Relaxed point defects in RbNbTi4ZrSi10Sb2 (Imm2)

Each is one defect in a periodic cell, named by the atoms that it adds and removes. Nearby atoms may have rearranged, and its site needn't be the most stable one. Unless it was free, the lattice is the bulk crystal's, which may come from another functional.

One interstitial He atom (HeNb4Rb4Sb8Si40Ti16Zr4), relaxed in r2SCAN with the lattice free:
77
Lattice="-0.0002 7.1709 -0.0008 7.1141 3.5852 -0.0005 8.8934 -5.3755 -26.2431" pbc="T T T"
Si 8.893 -3.607 -26.238
Si 8.893 -0.021 -26.239
Si 12.451 -0.021 -26.239
Si 12.45 3.564 -26.239
Ti 8.893 -1.814 -24.267
Ti 12.45 -1.814 -24.268
Ti 8.893 1.772 -24.267
Ti 12.45 1.772 -24.268
Si 10.672 -0.021 -23.661
Si 14.229 -0.021 -23.66
Si 10.672 3.564 -23.661
Si 14.229 3.564 -23.661
Si 10.672 -1.813 -22.079
Si 10.672 1.772 -22.08
Si 14.229 1.772 -22.08
Si 14.229 5.357 -22.08
Ti 8.893 -0.021 -21.525
Ti 12.452 -0.021 -21.526
Ti 8.893 3.565 -21.522
Ti 12.449 3.565 -21.526
Si 7.113 -3.606 -19.518
Si 8.893 -1.811 -19.526
Si 7.113 -0.02 -19.52
Si 10.674 -0.021 -19.52
Si 8.893 1.77 -19.527
Si 12.45 1.772 -19.528
Si 10.674 3.565 -19.519
Si 12.45 5.358 -19.528
Nb 7.108 -1.806 -17.574
Nb 7.108 1.766 -17.574
Nb 10.679 1.766 -17.574
Nb 10.678 5.365 -17.575
Sb 8.893 3.566 -16.271
Sb 8.893 -0.02 -16.159
Sb 12.445 3.565 -16.148
Sb 12.456 7.151 -16.149
He 8.893 3.569 -13.371
Rb 7.085 1.734 -13.312
Rb 10.702 1.734 -13.312
Rb 7.082 5.4 -13.314
Rb 10.705 5.399 -13.315
Sb 5.33 -0.023 -10.547
Sb 5.342 3.562 -10.548
Sb 8.892 7.146 -10.545
Sb 8.893 3.563 -10.438
Zr 3.561 1.775 -8.856
Zr 7.11 1.763 -8.856
Zr 3.56 5.347 -8.857
Zr 7.11 5.361 -8.856
Si 3.558 -0.024 -6.752
Si 3.556 3.561 -6.75
Si 7.113 3.561 -6.753
Si 7.115 7.147 -6.75
Si 5.336 1.768 -6.746
Si 5.335 5.354 -6.747
Si 8.892 5.356 -6.749
Si 8.892 8.936 -6.749
Ti 1.778 -0.024 -4.728
Ti 1.778 3.561 -4.725
Ti 5.336 3.561 -4.725
Ti 5.335 7.147 -4.725
Si 3.557 1.769 -4.173
Si 3.557 5.354 -4.173
Si 7.114 5.354 -4.173
Si 7.114 8.939 -4.174
Si 3.556 3.561 -2.589
Si 7.114 3.561 -2.59
Si 3.556 7.147 -2.59
Si 7.114 7.147 -2.589
Ti 1.778 1.769 -1.981
Ti 1.778 5.354 -1.981
Ti 5.335 5.354 -1.981
Ti 5.335 8.94 -1.982
Si 1.778 3.562 -0.008
Si 5.336 3.562 -0.008
Si 1.778 7.147 -0.009
Si 5.336 7.147 -0.009
